Relaxed structures: C2/m In2Si2O7(110) on Pnma MoO3(100)

3 cells of In2Si2O7(110) on 5 of MoO3(100), with [1-10] along [011]; the film is strained by −1.4% and −4.2% in the plane and +3.1% along its normal. The learned potential PET-MAD placed the film on the substrate, for up to three pairs of terminations. DFT then relaxed up to 6 Å on each side of the interface, with the rest of the substrate held and the rest of the film rigid, and the same atoms of each slab alone.

The interface (24 In, 30 Mo, 174 O and 24 Si atoms), relaxed in r2SCAN+rVV10:
252
Lattice="3.6869 3.9015 0 -11.0606 7.8029 0 0 0 56" pbc="T T F"
O -2.768 4.014 6.957
O 0.919 4.014 6.957
O -10.141 7.915 6.957
O -6.454 7.915 6.957
O -2.768 7.915 6.957
Mo -2.768 4.184 8.614
Mo 0.919 4.184 8.614
Mo -10.141 8.085 8.614
Mo -6.454 8.085 8.614
Mo -2.767 8.085 8.614
O -2.769 2.015 8.83
O 0.918 2.015 8.83
O -6.456 5.917 8.83
O -2.769 5.917 8.83
O -6.456 9.818 8.83
O -4.612 3.886 9.155
O -0.925 3.886 9.155
O 2.762 3.886 9.155
O -8.299 7.788 9.155
O -4.612 7.788 9.155
O -2.769 3.903 10.992
O 0.917 3.903 10.992
O -10.143 7.804 10.992
O -6.456 7.804 10.992
O -2.769 7.804 10.992
O -0.927 1.88 11.291
O -4.614 5.781 11.291
O -0.927 5.781 11.291
O -8.3 9.682 11.291
O -4.614 9.682 11.291
Mo -4.61 3.609 11.519
Mo -0.923 3.609 11.519
Mo 2.764 3.609 11.519
Mo -8.297 7.511 11.519
Mo -4.61 7.511 11.519
O -4.609 3.767 13.184
O -0.922 3.767 13.184
O 2.765 3.767 13.184
O -8.296 7.669 13.184
O -4.609 7.669 13.184
O 0.922 1.817 13.779
O -6.452 5.718 13.779
O -2.765 5.718 13.779
O 0.922 5.718 13.779
O -6.452 9.62 13.779
Mo 0.922 1.651 15.445
Mo -6.452 5.553 15.445
Mo -2.765 5.553 15.445
Mo 0.922 5.553 15.445
Mo -6.452 9.454 15.445
O -2.765 3.819 15.667
O 0.922 3.819 15.667
O -10.139 7.721 15.667
O -6.452 7.721 15.667
O -2.765 7.721 15.667
O -0.922 1.95 15.976
O -8.295 5.852 15.976
O -4.609 5.852 15.976
O -0.922 5.852 15.976
O -8.296 9.753 15.976
O -2.765 1.951 17.796
O 0.922 1.951 17.796
O -6.452 5.853 17.796
O -2.765 5.853 17.796
O -6.452 9.754 17.796
O -4.609 3.984 18.104
O -0.922 3.984 18.104
O 2.765 3.984 18.104
O -8.296 7.885 18.104
O -4.609 7.885 18.104
Mo -0.922 2.25 18.326
Mo -8.296 6.152 18.326
Mo -4.609 6.152 18.326
Mo -0.922 6.152 18.326
Mo -8.296 10.053 18.326
O -0.922 2.085 19.992
O -8.295 5.986 19.992
O -4.609 5.986 19.992
O -0.922 5.986 19.992
O -8.296 9.888 19.992
O -2.765 4.035 20.587
O 0.922 4.035 20.587
O -10.139 7.937 20.587
O -6.452 7.937 20.587
O -2.765 7.937 20.587
Mo -10.142 8.098 22.247
Mo -6.461 8.108 22.25
Mo -2.763 4.198 22.251
Mo 0.919 4.2 22.25
Mo -2.761 8.107 22.251
O -2.769 2.028 22.475
O 0.921 2.025 22.472
O -6.425 5.933 22.465
O -2.777 5.927 22.477
O -6.476 9.836 22.472
O -4.602 3.882 22.809
O -0.932 3.906 22.781
O 2.769 3.901 22.767
O -8.308 7.78 22.793
O -4.607 7.84 22.767
O -6.457 7.818 24.541
O 0.903 3.879 24.553
O -2.778 7.809 24.59
O -2.752 3.878 24.668
O -10.135 7.803 24.699
O -8.295 9.666 24.832
O -0.936 1.829 24.852
O -4.597 5.799 24.859
O -4.602 9.708 24.977
Mo -0.907 3.55 25.148
Mo -4.624 3.608 25.138
Mo 2.746 3.583 25.133
O -0.943 5.755 25.089
Mo -4.625 7.519 25.114
Mo -8.278 7.537 25.152
O -0.721 3.55 26.812
O 2.577 3.647 26.784
O -4.693 3.975 26.756
O -4.768 7.684 26.769
O -8.086 7.79 26.806
O 0.797 0.942 28.348
O -2.835 3.53 28.429
O -6.507 6.066 28.359
O -6.526 9.924 28.538
O -2.805 7.266 28.642
O 0.841 4.75 28.663
In -6.859 7.971 29.013
In 0.508 2.811 29.082
In -3.193 5.375 29.16
Si -10.103 7.441 29.317
Si -2.719 2.256 29.424
Si -6.41 4.808 29.371
O -8.664 7.65 30.1
O -1.278 2.46 30.188
O -4.995 5.023 30.198
O -3.876 8.795 30.51
O -7.527 11.39 30.509
O -0.158 6.247 30.591
O -6.209 7.81 31.044
O 1.188 2.605 31.072
O -2.504 5.21 31.123
Si 2.581 3.12 31.728
Si -4.825 8.323 31.726
Si -1.115 5.729 31.782
In -0.669 2.429 32.233
In -8.059 7.639 32.191
In -4.38 5.034 32.251
O -0.464 4.504 32.598
O -4.169 7.116 32.577
O -7.844 9.705 32.576
O 2.428 4.398 32.716
O -4.965 9.613 32.7
O -1.262 7.001 32.773
O 0.741 2.541 33.846
O -2.945 5.142 33.846
O -6.632 7.743 33.846
O -2.222 2.618 33.864
O -5.909 5.219 33.864
O -9.596 7.82 33.864
In 0.856 4.588 34.309
In -2.831 7.189 34.309
In -6.518 9.79 34.309
Si -2.369 3.953 34.768
Si -6.056 6.554 34.768
Si -9.743 9.155 34.768
O -0.984 4.372 35.505
O -4.671 6.973 35.505
O -8.358 9.574 35.505
O 0.239 1.082 35.931
O -3.448 3.683 35.931
O -7.135 6.284 35.931
O 1.459 4.288 36.346
O -2.228 6.889 36.346
O -5.914 9.49 36.346
Si -0.846 0.808 37.087
Si -4.533 3.409 37.087
Si -8.22 6.01 37.087
In -0.382 4.074 37.543
In -4.069 6.675 37.543
In -7.756 9.276 37.543
O -0.994 2.143 37.99
O -4.68 4.745 37.99
O -0.27 6.12 38.008
O -8.367 7.345 37.99
O -3.957 8.722 38.008
O -7.644 11.322 38.008
O 1.031 4.145 39.184
O -1.932 4.222 39.202
O -2.656 6.746 39.184
O -5.619 6.823 39.202
O -6.343 9.347 39.184
O -9.306 9.424 39.202
In -2.541 2.29 39.647
In -6.228 4.891 39.647
In -9.915 7.492 39.647
Si 1.608 2.956 40.106
Si -2.079 5.557 40.106
Si -5.766 8.158 40.106
O 2.992 3.375 40.843
O -0.695 5.976 40.843
O -4.382 8.576 40.843
O 0.528 2.685 41.268
O -3.158 5.286 41.268
O -6.845 7.887 41.268
O -1.938 1.99 41.684
O -5.625 4.591 41.684
O -9.312 7.192 41.684
Si -0.556 2.411 42.425
Si -4.243 5.012 42.425
Si -7.93 7.613 42.425
In -0.093 5.678 42.88
In -3.779 8.279 42.88
In -7.466 10.88 42.88
O 0.019 1.222 43.346
O -0.704 3.747 43.328
O -3.667 3.823 43.346
O -4.391 6.348 43.328
O -7.354 6.424 43.346
O -8.078 8.949 43.328
O 2.028 3.257 44.468
O -1.659 5.858 44.468
O -5.346 8.459 44.468
O -2.459 1.85 44.613
O -6.146 4.451 44.613
O -9.833 7.052 44.613
In -2.228 3.924 44.967
In -5.915 6.525 44.967
In -9.602 9.126 44.967
Si 1.883 4.538 45.447
Si -1.804 7.139 45.447
Si -5.491 9.74 45.447
O -0.409 1.16 46.091
O -4.096 3.761 46.091
O -7.783 6.362 46.091
O 0.951 4.069 46.68
O -2.736 6.67 46.68
O -6.423 9.271 46.68
O -1.618 3.92 47.044
O -5.305 6.521 47.044
O -8.992 9.122 47.044
Si -0.186 4.123 47.848
Si -3.872 6.724 47.848
Si -7.559 9.325 47.848
In 0.242 0.968 48.077
In -3.445 3.569 48.077
In -7.132 6.17 48.077
O -0.079 5.552 48.605
O -3.765 8.153 48.605
O -7.452 10.754 48.605
O -0.063 2.831 48.825
O -3.75 5.432 48.825
O -7.437 8.033 48.825

The strained slab of C2/m In2Si2O7(110) alone (24 In, 84 O and 24 Si atoms), relaxed in r2SCAN+rVV10:
132
Lattice="3.6869 3.9015 0 -11.0606 7.8029 0 0 0 33.6" pbc="T T F"
O 0.803 0.909 6.574
O -2.884 3.51 6.574
O -6.571 6.111 6.574
O 0.809 4.693 6.803
O -2.878 7.294 6.803
O -6.565 9.895 6.803
In 0.5 2.769 7.314
In -3.187 5.37 7.314
In -6.874 7.971 7.314
Si -2.759 2.221 7.555
Si -6.446 4.822 7.555
Si -10.132 7.423 7.555
O -1.325 2.424 8.356
O -5.011 5.024 8.356
O -8.698 7.626 8.356
O -0.2 6.189 8.73
O -3.887 8.79 8.73
O -7.574 11.391 8.73
O 1.154 2.587 9.299
O -2.533 5.188 9.299
O -6.22 7.789 9.299
Si 2.549 3.108 9.951
Si -1.138 5.709 9.951
Si -4.825 8.31 9.951
In -0.713 2.42 10.428
In -4.4 5.021 10.428
In -8.087 7.622 10.428
O -0.488 4.493 10.787
O -4.175 7.094 10.787
O -7.862 9.695 10.787
O 2.403 4.388 10.934
O -1.284 6.989 10.934
O -4.971 9.59 10.934
O 0.719 2.523 12.05
O -2.244 2.6 12.068
O -2.968 5.124 12.05
O -5.931 5.201 12.068
O -6.654 7.725 12.05
O -9.618 7.802 12.068
In 0.834 4.571 12.513
In -2.853 7.172 12.513
In -6.54 9.773 12.513
Si -2.391 3.936 12.972
Si -6.078 6.537 12.972
Si -9.765 9.137 12.972
O -1.006 4.354 13.709
O -4.693 6.955 13.709
O -8.38 9.556 13.709
O 0.216 1.064 14.134
O -3.47 3.665 14.134
O -7.157 6.266 14.134
O 1.437 4.271 14.55
O -2.25 6.872 14.55
O -5.937 9.473 14.55
Si -0.868 0.79 15.291
Si -4.555 3.391 15.291
Si -8.242 5.992 15.291
In -0.404 4.056 15.746
In -4.091 6.657 15.746
In -7.778 9.258 15.746
O -1.016 2.126 16.194
O -4.703 4.727 16.194
O -0.292 6.103 16.212
O -8.39 7.328 16.194
O -3.979 8.704 16.212
O -7.666 11.305 16.212
O 1.009 4.127 17.388
O -1.955 4.204 17.405
O -2.678 6.728 17.388
O -5.641 6.805 17.405
O -6.365 9.329 17.388
O -9.328 9.406 17.405
In -2.563 2.273 17.851
In -6.25 4.874 17.851
In -9.937 7.475 17.851
Si 1.585 2.938 18.309
Si -2.101 5.539 18.309
Si -5.788 8.14 18.309
O 2.97 3.357 19.046
O -0.717 5.958 19.046
O -4.404 8.559 19.046
O 0.506 2.668 19.472
O -3.181 5.269 19.472
O -6.868 7.87 19.472
O -1.96 1.973 19.887
O -5.647 4.574 19.887
O -9.334 7.175 19.887
Si -0.579 2.394 20.628
Si -4.265 4.995 20.628
Si -7.952 7.596 20.628
In -0.115 5.66 21.084
In -3.802 8.261 21.084
In -7.488 10.862 21.084
O -0.003 1.204 21.549
O -0.726 3.73 21.532
O -3.689 3.805 21.549
O -4.413 6.331 21.532
O -7.376 6.406 21.549
O -8.1 8.931 21.532
O 2.005 3.239 22.672
O -1.682 5.84 22.672
O -5.368 8.441 22.672
O -2.481 1.833 22.816
O -6.168 4.434 22.816
O -9.855 7.035 22.816
In -2.25 3.906 23.17
In -5.937 6.507 23.17
In -9.624 9.108 23.17
Si 1.861 4.521 23.65
Si -1.826 7.122 23.65
Si -5.513 9.723 23.65
O -0.432 1.142 24.295
O -4.118 3.743 24.295
O -7.805 6.344 24.295
O 0.929 4.051 24.883
O -2.758 6.652 24.883
O -6.445 9.253 24.883
O -1.64 3.903 25.248
O -5.327 6.504 25.248
O -9.014 9.105 25.248
Si -0.208 4.106 26.052
Si -3.895 6.707 26.052
Si -7.582 9.308 26.052
In 0.219 0.951 26.28
In -3.467 3.552 26.28
In -7.154 6.153 26.28
O -0.101 5.534 26.809
O -3.788 8.135 26.809
O -7.474 10.736 26.809
O -0.085 2.813 27.029
O -3.772 5.414 27.029
O -7.459 8.015 27.029
